Relaxed structures from a DFT study of the Σ33 (225)[1-10] symmetric tilt grain boundary in bcc Ta

They can include metastable forms and reference structures, such as a clean host or a free molecule. Learned potentials proposed many of the starting structures, and made any amorphous part.

One form of the boundary (Ta92), relaxed in r2SCAN:
92
Lattice="4.6737 0 0 -2.3369 13.4242 0 0 0 26.8899" pbc="T T T"
Ta 1.168 12.89 0.198
Ta 1.168 10.044 0.435
Ta 1.168 7.175 0.508
Ta 1.168 4.304 0.593
Ta 1.168 1.395 0.811
Ta -1.168 12.124 1.717
Ta -1.168 9.302 1.839
Ta 3.505 6.433 1.889
Ta 3.505 3.521 1.992
Ta 3.505 0.423 2.943
Ta 1.168 2.257 3.184
Ta 1.168 5.159 3.244
Ta 1.168 8.048 3.224
Ta 1.168 10.965 3.2
Ta 3.505 2.996 4.645
Ta 3.505 6.007 4.614
Ta -1.168 8.952 4.637
Ta -1.168 11.831 4.637
Ta 1.168 1.13 5.539
Ta 1.168 4.032 5.879
Ta 1.168 6.932 5.901
Ta 1.168 9.85 5.95
Ta 1.168 12.72 6.057
Ta 3.505 2.038 7.104
Ta 3.505 4.941 7.207
Ta -1.168 7.837 7.273
Ta -1.168 10.7 7.357
Ta 1.168 0.038 7.923
Ta 1.168 2.916 8.45
Ta 1.168 5.806 8.565
Ta 1.168 8.687 8.65
Ta 1.168 11.523 8.819
Ta 3.505 0.898 9.515
Ta 3.505 3.763 9.842
Ta 3.505 6.635 9.936
Ta -1.168 9.498 10.044
Ta -1.168 12.322 10.391
Ta 1.168 1.73 11.013
Ta 1.168 4.577 11.218
Ta 1.168 7.451 11.311
Ta 1.168 10.327 11.472
Ta 1.168 13.194 11.955
Ta 3.505 2.566 12.482
Ta 3.505 5.407 12.599
Ta -1.168 8.291 12.687
Ta -1.168 11.139 12.882
Ta 1.168 0.534 13.643
Ta 1.168 3.38 13.88
Ta 1.168 6.249 13.953
Ta 1.168 9.12 14.038
Ta 1.168 12.03 14.256
Ta 3.505 1.3 15.162
Ta 3.505 4.122 15.284
Ta -1.168 6.992 15.334
Ta -1.168 9.903 15.437
Ta -1.168 13.002 16.387
Ta 1.168 2.459 16.645
Ta 1.168 11.168 16.629
Ta 1.168 5.376 16.669
Ta 1.168 8.265 16.689
Ta 3.505 1.593 18.082
Ta 3.505 4.473 18.082
Ta -1.168 7.417 18.059
Ta -1.168 10.428 18.09
Ta 1.168 12.295 18.984
Ta 1.168 6.492 19.346
Ta 1.168 9.392 19.324
Ta 1.168 3.574 19.395
Ta 1.168 0.704 19.502
Ta -1.168 11.386 20.549
Ta 3.505 5.587 20.718
Ta -1.168 8.483 20.652
Ta 3.505 2.725 20.802
Ta 1.168 13.387 21.368
Ta 1.168 10.508 21.895
Ta 1.168 7.618 22.01
Ta 1.168 4.737 22.095
Ta 1.168 1.902 22.264
Ta -1.168 12.526 22.96
Ta -1.168 9.661 23.287
Ta -1.168 6.79 23.381
Ta 3.505 3.926 23.489
Ta 3.505 1.102 23.836
Ta 1.168 11.694 24.458
Ta 1.168 8.847 24.663
Ta 1.168 5.973 24.756
Ta 1.168 3.097 24.917
Ta 1.168 0.23 25.4
Ta -1.168 10.859 25.927
Ta -1.168 8.017 26.044
Ta 3.505 5.133 26.132
Ta 3.505 2.285 26.327

One form of the boundary (Ta92), relaxed in r2SCAN:
92
Lattice="4.6737 0 0 -2.3369 13.4242 0 0 0 26.8898" pbc="T T T"
Ta 1.168 13.386 0.048
Ta 1.168 10.507 0.575
Ta 1.168 7.618 0.689
Ta 1.168 4.736 0.774
Ta 1.168 1.901 0.943
Ta -1.168 12.526 1.64
Ta -1.168 9.66 1.966
Ta -1.168 6.789 2.06
Ta 3.505 3.925 2.168
Ta 3.505 1.102 2.516
Ta 1.168 11.694 3.136
Ta 1.168 8.847 3.342
Ta 1.168 5.973 3.436
Ta 1.168 3.097 3.596
Ta 1.168 0.231 4.079
Ta -1.168 10.859 4.606
Ta -1.168 8.017 4.723
Ta 3.505 5.133 4.811
Ta 3.505 2.286 5.007
Ta 1.168 12.89 5.766
Ta 1.168 10.044 6.003
Ta 1.168 7.175 6.077
Ta 1.168 4.304 6.162
Ta 1.168 1.394 6.381
Ta -1.168 12.123 7.285
Ta -1.168 9.302 7.408
Ta 3.505 6.434 7.458
Ta 3.505 3.524 7.563
Ta 3.505 0.424 8.508
Ta 1.168 2.258 8.754
Ta 1.168 5.16 8.812
Ta 1.168 8.049 8.792
Ta 1.168 10.966 8.769
Ta 3.505 2.995 10.215
Ta 3.505 6.007 10.183
Ta -1.168 8.951 10.206
Ta -1.168 11.831 10.205
Ta 1.168 1.13 11.108
Ta 1.168 4.033 11.448
Ta 1.168 6.933 11.47
Ta 1.168 9.851 11.518
Ta 1.168 12.721 11.626
Ta 3.505 2.038 12.673
Ta 3.505 4.942 12.776
Ta -1.168 7.838 12.841
Ta -1.168 10.7 12.926
Ta 1.168 0.038 13.493
Ta 1.168 2.917 14.019
Ta 1.168 5.807 14.134
Ta 1.168 8.688 14.218
Ta 1.168 11.523 14.387
Ta 3.505 0.899 15.085
Ta 3.505 3.764 15.411
Ta 3.505 6.636 15.505
Ta -1.168 9.499 15.613
Ta -1.168 12.322 15.961
Ta 1.168 1.73 16.581
Ta 1.168 4.578 16.787
Ta 1.168 7.452 16.88
Ta 1.168 10.327 17.04
Ta 1.168 13.193 17.524
Ta 3.505 2.566 18.051
Ta 3.505 5.407 18.168
Ta -1.168 8.291 18.255
Ta -1.168 11.138 18.452
Ta 1.168 0.534 19.211
Ta 1.168 3.38 19.448
Ta 1.168 6.249 19.522
Ta 1.168 9.12 19.607
Ta 1.168 12.03 19.826
Ta 3.505 1.301 20.73
Ta 3.505 4.122 20.853
Ta -1.168 6.99 20.903
Ta -1.168 9.9 21.007
Ta -1.168 13 21.953
Ta 1.168 2.458 22.214
Ta 1.168 5.376 22.237
Ta 1.168 11.166 22.199
Ta 1.168 8.264 22.257
Ta 3.505 1.593 23.65
Ta -1.168 7.417 23.628
Ta 3.505 4.473 23.651
Ta -1.168 10.429 23.66
Ta 1.168 12.294 24.553
Ta 1.168 6.491 24.914
Ta 1.168 9.391 24.893
Ta 1.168 3.573 24.963
Ta 1.168 0.704 25.071
Ta -1.168 11.386 26.118
Ta -1.168 8.482 26.221
Ta 3.505 5.587 26.286
Ta 3.505 2.724 26.371

One form of the boundary (Ta84), relaxed in r2SCAN:
84
Lattice="4.6737 0 0 -2.3369 13.4242 0 0 0 24.5351" pbc="T T T"
Ta 2.337 9.505 0.015
Ta 2.337 6.627 0.09
Ta 2.337 3.78 0.162
Ta 2.337 1.002 0.636
Ta 0 11.521 1.189
Ta 0 8.67 1.406
Ta 0 5.819 1.483
Ta 0 2.977 1.604
Ta 0 0.15 2.173
Ta 2.337 10.699 2.657
Ta 2.337 7.859 2.785
Ta 2.337 5.019 2.874
Ta 2.337 2.168 3.126
Ta 0 12.68 3.64
Ta 0 9.873 4.095
Ta 0 7.045 4.18
Ta 0 4.191 4.272
Ta 0 1.353 4.545
Ta 2.337 11.933 5.312
Ta 2.337 6.22 5.542
Ta 2.337 9.081 5.481
Ta 2.337 3.375 5.652
Ta 2.337 0.454 5.897
Ta 0 11.168 6.81
Ta 0 5.486 6.938
Ta 0 8.344 6.903
Ta 0 2.575 7.043
Ta 2.337 12.86 8.082
Ta 2.337 1.31 8.251
Ta 2.337 4.201 8.299
Ta 2.337 7.065 8.283
Ta 2.337 9.971 8.261
Ta 0 2.052 9.681
Ta 0 5.018 9.683
Ta 0 7.925 9.705
Ta 0 10.783 9.72
Ta 2.337 0.114 10.547
Ta 2.337 3.041 10.919
Ta 2.337 5.914 10.99
Ta 2.337 8.813 11.032
Ta 2.337 11.669 11.135
Ta 0 1.033 12.096
Ta 0 3.92 12.283
Ta 0 6.797 12.358
Ta 0 9.644 12.43
Ta 0 12.422 12.904
Ta 2.337 1.903 13.457
Ta 2.337 4.754 13.673
Ta 2.337 7.605 13.75
Ta 2.337 10.447 13.871
Ta 2.337 13.274 14.44
Ta 0 2.725 14.925
Ta 0 5.565 15.052
Ta 0 8.406 15.142
Ta 0 11.256 15.393
Ta 2.337 0.745 15.907
Ta 2.337 3.551 16.363
Ta 2.337 6.379 16.448
Ta 2.337 9.233 16.539
Ta 2.337 12.071 16.813
Ta 0 1.492 17.58
Ta 0 4.344 17.749
Ta 0 7.204 17.809
Ta 0 10.049 17.919
Ta 0 12.971 18.164
Ta 2.337 2.256 19.078
Ta 2.337 5.081 19.171
Ta 2.337 7.938 19.206
Ta 2.337 10.849 19.311
Ta 0 0.564 20.35
Ta 0 3.453 20.529
Ta 0 12.114 20.519
Ta 0 6.359 20.55
Ta 0 9.223 20.567
Ta 2.337 11.372 21.949
Ta 2.337 2.641 21.988
Ta 2.337 5.499 21.972
Ta 2.337 8.406 21.951
Ta 0 13.311 22.815
Ta 0 10.383 23.186
Ta 0 4.611 23.3
Ta 0 7.51 23.257
Ta 0 1.755 23.402
Ta 2.337 12.391 24.364

One form of the boundary (Ta186), relaxed in r2SCAN:
186
Lattice="9.3474 0 0 -2.3369 13.4242 0 0 0 27.1214" pbc="T T T"
Ta 1.193 13.036 0.19
Ta 5.816 13.035 0.212
Ta 1.168 10.142 0.588
Ta 5.843 10.135 0.581
Ta 5.84 7.248 0.737
Ta 1.171 7.258 0.733
Ta 1.163 4.419 0.842
Ta 5.849 4.393 0.82
Ta 5.844 1.582 1.077
Ta 1.169 1.607 1.166
Ta -1.159 12.165 1.679
Ta 3.492 12.164 1.712
Ta -1.163 9.323 1.986
Ta 3.499 9.305 2.014
Ta 3.5 6.445 2.129
Ta 8.184 6.447 2.114
Ta 3.515 3.61 2.23
Ta 8.173 3.588 2.243
Ta 3.524 0.772 2.612
Ta 8.162 0.755 2.66
Ta 5.837 11.317 3.142
Ta 1.168 11.36 3.211
Ta 1.162 8.516 3.406
Ta 5.846 8.483 3.399
Ta 5.847 5.634 3.492
Ta 1.163 5.652 3.508
Ta 1.159 2.786 3.682
Ta 5.858 2.771 3.669
Ta -1.131 13.331 4.143
Ta 3.471 13.327 4.158
Ta -1.146 10.527 4.655
Ta 3.48 10.528 4.67
Ta -1.165 7.681 4.788
Ta 3.5 7.685 4.786
Ta 3.506 4.824 4.882
Ta 8.179 4.796 4.881
Ta 3.507 1.954 5.04
Ta 8.18 1.903 5.147
Ta 5.844 12.425 5.631
Ta 1.169 12.554 5.94
Ta 5.845 9.646 6.082
Ta 1.165 9.735 6.132
Ta 1.169 6.839 6.189
Ta 5.84 6.824 6.173
Ta 5.856 3.947 6.255
Ta 1.153 3.953 6.262
Ta 1.263 1.043 6.56
Ta 5.75 1.05 6.562
Ta -1.147 11.7 7.381
Ta 3.485 11.705 7.386
Ta 3.506 2.996 7.519
Ta 3.501 5.954 7.49
Ta 8.181 5.955 7.51
Ta -1.169 8.844 7.459
Ta 3.505 8.85 7.453
Ta 8.177 3.096 7.59
Ta 8.18 0.18 7.859
Ta 5.841 10.872 8.82
Ta 1.188 2.232 8.949
Ta 5.823 2.233 8.948
Ta 1.2 5.169 8.89
Ta 5.81 5.163 8.884
Ta 5.832 8.028 8.871
Ta 1.178 8.054 8.883
Ta 1.171 10.941 8.902
Ta 3.504 0.395 9.14
Ta 8.18 1.088 10.242
Ta 3.504 3.575 10.153
Ta 8.18 3.868 10.221
Ta 3.505 6.56 10.228
Ta 8.178 6.647 10.227
Ta -1.171 9.484 10.25
Ta 3.508 9.468 10.251
Ta -1.254 12.321 10.329
Ta 3.59 12.319 10.332
Ta 1.35 1.565 11.441
Ta 5.658 1.571 11.432
Ta 1.221 4.486 11.591
Ta 5.788 4.482 11.585
Ta 5.826 7.346 11.637
Ta 1.185 7.354 11.638
Ta 1.17 10.194 11.703
Ta 5.84 10.19 11.7
Ta 1.167 12.988 11.952
Ta 5.844 12.953 12.322
Ta 8.176 2.445 12.767
Ta 3.508 2.488 12.801
Ta 8.178 5.324 12.913
Ta 3.505 5.351 12.912
Ta -1.175 8.193 12.981
Ta 3.513 8.203 12.989
Ta -1.157 11.02 13.11
Ta 3.493 11.021 13.098
Ta 1.195 0.389 13.773
Ta 5.818 0.388 13.751
Ta 1.168 3.289 14.142
Ta 5.843 3.283 14.148
Ta 1.171 6.176 14.298
Ta 5.84 6.166 14.294
Ta 1.162 9.032 14.38
Ta 5.847 9.005 14.402
Ta 1.167 11.842 14.637
Ta 5.842 11.817 14.727
Ta 8.169 1.259 15.24
Ta 3.519 1.26 15.272
Ta 8.173 4.101 15.547
Ta 3.512 4.12 15.574
Ta -1.173 6.977 15.675
Ta 3.511 6.979 15.69
Ta -1.162 9.836 15.804
Ta 3.496 9.814 15.791
Ta -1.151 12.669 16.221
Ta 3.486 12.652 16.173
Ta 1.173 2.107 16.703
Ta 5.843 2.064 16.772
Ta 1.164 4.941 16.96
Ta 5.848 4.908 16.967
Ta 1.164 7.79 17.052
Ta 5.847 7.772 17.069
Ta 5.852 10.638 17.243
Ta 1.153 10.654 17.229
Ta 3.539 0.097 17.718
Ta 8.142 0.093 17.704
Ta 3.53 2.896 18.23
Ta 8.157 2.898 18.216
Ta 3.511 5.739 18.346
Ta 8.175 5.743 18.349
Ta -1.168 8.628 18.442
Ta 3.505 8.6 18.443
Ta 3.504 11.47 18.6
Ta -1.17 11.522 18.708
Ta 1.167 1 19.192
Ta 5.842 0.87 19.5
Ta 1.165 3.779 19.643
Ta 5.845 3.69 19.693
Ta 1.171 6.6 19.734
Ta 5.842 6.585 19.75
Ta 1.155 9.478 19.816
Ta 5.857 9.472 19.823
Ta 1.261 12.375 20.123
Ta 5.748 12.381 20.12
Ta 3.526 1.719 20.947
Ta 8.157 1.725 20.942
Ta 3.505 4.575 21.014
Ta 8.179 4.58 21.02
Ta -1.171 7.469 21.071
Ta 3.51 7.471 21.051
Ta 3.504 10.428 21.079
Ta -1.166 10.328 21.15
Ta -1.17 13.244 21.42
Ta 1.17 2.552 22.381
Ta 1.179 5.396 22.432
Ta 5.833 5.37 22.443
Ta 1.201 8.261 22.445
Ta 5.839 2.483 22.463
Ta 5.811 8.255 22.45
Ta 1.187 11.191 22.509
Ta 5.823 11.192 22.51
Ta 3.507 13.03 22.701
Ta 3.506 9.849 23.714
Ta 8.181 3.941 23.811
Ta 3.503 3.956 23.812
Ta -1.168 6.778 23.788
Ta 3.505 6.864 23.788
Ta -1.169 9.556 23.781
Ta -1.169 12.336 23.803
Ta 3.421 1.105 23.892
Ta 8.265 1.104 23.89
Ta 1.352 11.853 24.993
Ta 5.661 11.859 25.001
Ta 1.222 8.942 25.146
Ta 1.185 6.079 25.198
Ta 5.826 6.071 25.199
Ta 5.789 8.938 25.152
Ta 1.171 3.235 25.261
Ta 5.84 3.23 25.264
Ta 5.843 0.436 25.513
Ta 1.167 0.472 25.882
Ta -1.166 10.979 26.327
Ta 3.503 10.937 26.362
Ta 3.498 5.221 26.55
Ta 8.186 5.231 26.542
Ta -1.167 8.1 26.473
Ta 3.506 8.073 26.473
Ta 3.518 2.404 26.659
Ta 8.167 2.405 26.671

One form of the boundary (Ta84), relaxed in r2SCAN:
84
Lattice="4.6737 0 0 -2.3369 13.4242 0 0 0 24.5351" pbc="T T T"
Ta 2.337 9.644 0.123
Ta 2.337 6.797 0.195
Ta 2.337 3.919 0.27
Ta 2.337 1.033 0.457
Ta 0 11.669 1.417
Ta 0 8.813 1.52
Ta 0 3.041 1.634
Ta 0 5.914 1.563
Ta 0 0.113 2.005
Ta 2.337 7.925 2.848
Ta 2.337 10.783 2.832
Ta 2.337 2.052 2.871
Ta 2.337 5.018 2.869
Ta 0 1.31 4.301
Ta 0 4.201 4.253
Ta 0 7.065 4.27
Ta 0 9.971 4.291
Ta 0 12.86 4.471
Ta 2.337 2.575 5.509
Ta 2.337 5.486 5.614
Ta 2.337 8.344 5.649
Ta 2.337 11.168 5.742
Ta 0 0.453 6.655
Ta 0 3.375 6.901
Ta 0 6.22 7.011
Ta 0 9.081 7.071
Ta 0 11.933 7.241
Ta 2.337 1.353 8.007
Ta 2.337 4.191 8.281
Ta 2.337 7.046 8.372
Ta 2.337 9.873 8.457
Ta 2.337 12.68 8.913
Ta 0 2.169 9.426
Ta 0 5.019 9.678
Ta 0 7.859 9.768
Ta 0 10.699 9.895
Ta 2.337 0.151 10.38
Ta 2.337 2.977 10.948
Ta 2.337 5.819 11.07
Ta 2.337 8.67 11.147
Ta 2.337 11.521 11.364
Ta 0 1.003 11.916
Ta 0 3.78 12.39
Ta 0 6.627 12.462
Ta 0 9.505 12.537
Ta 0 12.392 12.724
Ta 2.337 1.755 13.685
Ta 2.337 4.612 13.788
Ta 2.337 7.51 13.83
Ta 2.337 10.383 13.901
Ta 2.337 13.311 14.273
Ta 0 2.641 15.1
Ta 0 5.499 15.115
Ta 0 8.406 15.137
Ta 0 11.372 15.139
Ta 2.337 6.359 16.537
Ta 2.337 9.223 16.521
Ta 2.337 3.453 16.559
Ta 2.337 12.114 16.569
Ta 2.337 0.564 16.738
Ta 0 10.849 17.777
Ta 0 5.081 17.916
Ta 0 7.938 17.882
Ta 0 2.256 18.01
Ta 2.337 12.971 18.923
Ta 2.337 10.049 19.168
Ta 2.337 4.344 19.338
Ta 2.337 7.204 19.278
Ta 2.337 1.492 19.508
Ta 0 12.071 20.274
Ta 0 9.233 20.548
Ta 0 6.379 20.64
Ta 0 3.551 20.725
Ta 0 0.745 21.181
Ta 2.337 11.256 21.694
Ta 2.337 8.406 21.946
Ta 2.337 5.565 22.035
Ta 2.337 2.725 22.163
Ta 0 13.274 22.647
Ta 0 10.447 23.216
Ta 0 7.605 23.337
Ta 0 4.754 23.414
Ta 0 1.903 23.631
Ta 2.337 12.422 24.184

The cleaved cell (Ta92, net moment 5.1 μB), relaxed in r2SCAN:
92
Lattice="4.6737 0 0 -2.3369 13.4242 0 0 0 39.8898" pbc="T T F"
Ta 3.506 3.166 7.106
Ta 3.506 5.916 7.2
Ta -1.168 8.761 7.477
Ta -1.168 11.671 7.723
Ta 1.169 1.276 8.051
Ta 1.169 4.134 8.249
Ta 1.169 6.978 8.477
Ta 1.169 9.855 8.686
Ta 1.169 12.678 8.977
Ta 3.506 2.079 9.447
Ta 3.506 4.897 9.689
Ta -1.168 7.741 9.916
Ta -1.168 10.591 10.129
Ta -1.168 13.421 10.431
Ta 1.169 2.857 10.881
Ta 1.169 5.718 11.114
Ta 1.169 8.595 11.31
Ta 1.169 11.469 11.567
Ta 3.506 0.884 11.974
Ta 3.506 3.723 12.333
Ta 3.506 6.57 12.49
Ta -1.168 9.458 12.705
Ta -1.168 12.332 12.998
Ta 1.169 1.715 13.507
Ta 1.169 4.52 13.746
Ta 1.169 7.385 13.907
Ta 1.169 10.279 14.113
Ta 1.169 13.192 14.496
Ta 3.506 2.537 15.002
Ta 3.506 5.344 15.155
Ta -1.168 8.231 15.294
Ta -1.168 11.112 15.467
Ta 1.169 0.525 16.18
Ta 1.169 3.355 16.413
Ta 1.169 6.207 16.515
Ta 1.169 9.084 16.626
Ta 1.169 12.025 16.804
Ta 3.506 1.276 17.717
Ta 3.506 4.083 17.847
Ta -1.168 6.954 17.915
Ta -1.168 9.881 18.006
Ta -1.168 13.002 18.956
Ta 1.169 2.454 19.209
Ta 1.169 5.36 19.236
Ta 1.169 11.165 19.181
Ta 1.169 8.251 19.258
Ta 3.506 1.597 20.643
Ta 3.506 4.471 20.645
Ta -1.168 7.403 20.625
Ta -1.168 10.416 20.641
Ta 1.169 12.297 21.534
Ta 1.169 6.482 21.916
Ta 1.169 9.385 21.867
Ta 1.169 3.575 21.968
Ta 1.169 0.711 22.072
Ta -1.168 11.381 23.088
Ta -1.168 8.465 23.195
Ta 3.506 5.581 23.283
Ta 3.506 2.74 23.381
Ta 1.169 13.409 23.92
Ta 1.169 10.499 24.411
Ta 1.169 7.604 24.561
Ta 1.169 4.734 24.682
Ta 1.169 1.924 24.849
Ta -1.168 12.569 25.475
Ta -1.168 9.655 25.789
Ta -1.168 6.775 25.948
Ta 3.506 3.938 26.092
Ta 3.506 1.146 26.426
Ta 1.169 11.744 26.906
Ta 1.169 8.856 27.165
Ta 1.169 5.979 27.353
Ta 1.169 3.146 27.527
Ta 1.169 0.323 27.958
Ta -1.168 10.899 28.333
Ta -1.168 8.024 28.543
Ta 3.506 5.145 28.739
Ta 3.506 2.293 29.018
Ta 1.169 12.852 29.48
Ta 1.169 10.023 29.758
Ta 1.169 7.172 29.955
Ta 1.169 4.33 30.175
Ta 1.169 1.518 30.456
Ta -1.168 12.104 30.922
Ta -1.168 9.279 31.178
Ta 3.506 6.414 31.382
Ta 3.506 3.581 31.629
Ta 3.506 0.722 31.85
Ta 1.169 11.107 32.174
Ta 1.169 8.215 32.397
Ta 1.169 5.367 32.653
Ta 1.169 2.621 32.784

The cleaved cell (Ta92, net moment 3.5 μB), relaxed in r2SCAN:
92
Lattice="4.6737 0 0 -2.3369 13.4242 0 0 0 39.8898" pbc="T T F"
Ta 3.506 3.165 6.939
Ta 3.506 5.896 7.055
Ta -1.168 8.669 7.375
Ta 1.169 1.328 7.984
Ta 1.169 4.106 8.109
Ta 1.169 6.962 8.312
Ta 1.169 9.681 8.551
Ta 1.169 12.591 8.907
Ta 3.506 2.025 9.283
Ta 3.506 4.849 9.547
Ta -1.168 7.672 9.811
Ta -1.168 10.583 9.813
Ta 1.169 0 10.316
Ta 1.169 2.82 10.724
Ta 1.169 5.705 10.967
Ta 1.169 8.583 11.139
Ta 1.169 11.427 11.351
Ta 3.506 0.837 11.803
Ta 3.506 3.681 12.182
Ta 3.506 6.528 12.362
Ta -1.168 9.434 12.502
Ta -1.168 12.279 12.825
Ta 1.169 1.673 13.365
Ta 1.169 4.488 13.585
Ta 1.169 7.375 13.733
Ta 1.169 10.258 13.921
Ta 1.169 13.154 14.319
Ta 3.506 2.503 14.843
Ta 3.506 5.319 15.006
Ta -1.168 8.217 15.111
Ta -1.168 11.091 15.287
Ta 1.169 0.493 16.027
Ta 1.169 3.324 16.245
Ta 1.169 6.185 16.358
Ta 1.169 9.058 16.447
Ta 1.169 11.997 16.623
Ta 3.506 1.246 17.563
Ta 3.506 4.059 17.689
Ta -1.168 6.932 17.743
Ta -1.168 9.858 17.83
Ta -1.168 12.991 18.806
Ta 1.169 2.443 19.044
Ta 1.169 11.147 19.002
Ta 1.169 5.344 19.071
Ta 1.169 8.235 19.084
Ta 3.506 1.598 20.487
Ta 3.506 4.463 20.485
Ta -1.168 7.391 20.454
Ta -1.168 10.4 20.462
Ta 1.169 12.293 21.346
Ta 1.169 9.378 21.689
Ta 1.169 3.567 21.81
Ta 1.169 6.477 21.751
Ta 1.169 0.71 21.91
Ta -1.168 11.377 22.905
Ta -1.168 8.459 23.017
Ta 3.506 5.573 23.117
Ta 3.506 2.738 23.228
Ta 1.169 13.406 23.735
Ta 1.169 10.501 24.229
Ta 1.169 7.61 24.403
Ta 1.169 4.736 24.515
Ta 1.169 1.914 24.695
Ta -1.168 12.55 25.299
Ta -1.168 9.645 25.607
Ta -1.168 6.764 25.781
Ta 3.506 3.94 25.936
Ta 3.506 1.134 26.259
Ta 1.169 11.708 26.71
Ta 1.169 8.842 27.006
Ta 1.169 5.976 27.173
Ta 1.169 3.142 27.39
Ta 1.169 0.339 27.767
Ta -1.168 10.874 28.147
Ta -1.168 8.009 28.387
Ta 3.506 5.156 28.579
Ta 3.506 2.305 28.856
Ta 1.169 12.879 29.221
Ta 1.169 9.984 29.64
Ta 1.169 7.147 29.812
Ta 1.169 4.316 30.009
Ta 1.169 1.493 30.33
Ta -1.168 12.09 30.641
Ta -1.168 9.221 31.013
Ta 3.506 6.417 31.238
Ta 3.506 3.576 31.47
Ta 3.506 0.747 31.795
Ta 1.169 11.308 32.011
Ta 1.169 8.242 32.253
Ta 1.169 5.366 32.461
Ta 1.169 2.551 32.776
Ta -1.168 13.228 32.951
